Relaxed structures from a DFT study of NMe3 adsorbed on bare Ge(100), with buckled dimers (p(2×2))

They can include metastable forms and reference structures, such as a clean host or a free molecule. Learned potentials proposed many of the starting structures, and made any amorphous part.

A slab (C3Ge56H25N), relaxed in r2SCAN+rVV10 with the first 32 atoms held:
85
Lattice="11.3135 0 0 0 11.3135 0 0 0 31" pbc="T T F"
H 3.683 0.842 5.007
H 9.322 0.855 5
H 4.815 1.974 5.007
H 10.459 1.992 5
H 0.855 3.665 5
H 6.498 3.683 5.007
H 1.992 4.802 5
H 7.63 4.815 5.007
H 3.665 6.511 5
H 9.34 6.498 5.007
H 4.802 7.649 5
H 10.472 7.63 5.007
H 0.842 9.34 5.007
H 6.511 9.322 5
H 1.974 10.472 5.007
H 7.649 10.459 5
Ge 2.828 0 5.938
Ge 8.485 0 5.938
Ge 0 2.828 5.938
Ge 5.657 2.828 5.938
Ge 2.828 5.657 5.938
Ge 8.485 5.657 5.938
Ge 0 8.485 5.938
Ge 5.657 8.485 5.938
Ge 1.414 1.414 7.353
Ge 7.071 1.414 7.353
Ge 4.243 4.243 7.353
Ge 9.899 4.243 7.353
Ge 1.414 7.071 7.353
Ge 7.071 7.071 7.353
Ge 4.243 9.899 7.353
Ge 9.899 9.899 7.353
Ge 11.302 0.011 8.757
Ge 8.526 2.788 8.756
Ge 2.783 2.874 8.764
Ge 0.006 5.652 8.761
Ge 5.65 5.664 8.759
Ge 2.878 8.435 8.755
Ge 8.44 8.531 8.765
Ge 5.661 11.306 8.76
Ge 4.228 1.442 10.085
Ge 7.093 4.22 10.08
Ge 9.869 7.084 10.088
Ge 1.439 9.875 10.061
Ge 9.916 1.398 10.256
Ge 1.388 4.27 10.265
Ge 4.267 7.047 10.264
Ge 7.044 9.926 10.266
Ge 0.003 8.492 11.449
Ge 2.821 11.31 11.449
Ge 5.648 2.846 11.468
Ge 8.463 5.667 11.472
Ge 8.467 0.028 11.718
Ge 11.287 2.848 11.718
Ge 2.833 5.654 11.724
Ge 5.66 8.48 11.725
Ge 1.548 1.448 13.025
Ge 4.245 4.092 13.038
Ge 7.217 7.07 13.046
Ge 1.445 7.234 13.046
Ge 9.867 9.767 13.024
Ge 4.082 9.869 13.045
Ge 7.101 1.606 13.07
Ge 9.71 4.216 13.07
Ge 4.964 0.696 13.802
Ge 10.617 6.354 13.802
Ge 0.674 10.641 13.832
Ge 6.223 5.086 14.149
Ge 3.271 2.358 14.596
Ge 8.956 8.047 14.597
Ge 8.03 3.286 14.723
Ge 2.361 8.956 14.654
H 3.519 6.16 15.294
H 5.301 7.816 15.387
H 3.748 4.58 16.082
C 3.993 5.641 16.127
N 5.458 5.822 16.054
C 5.755 7.261 16.209
H 6.832 7.421 16.201
H 5.874 4.008 17.041
H 7.176 5.209 17.108
H 3.624 6.067 17.066
C 6.098 5.068 17.152
H 5.332 7.616 17.154
H 5.715 5.427 18.112
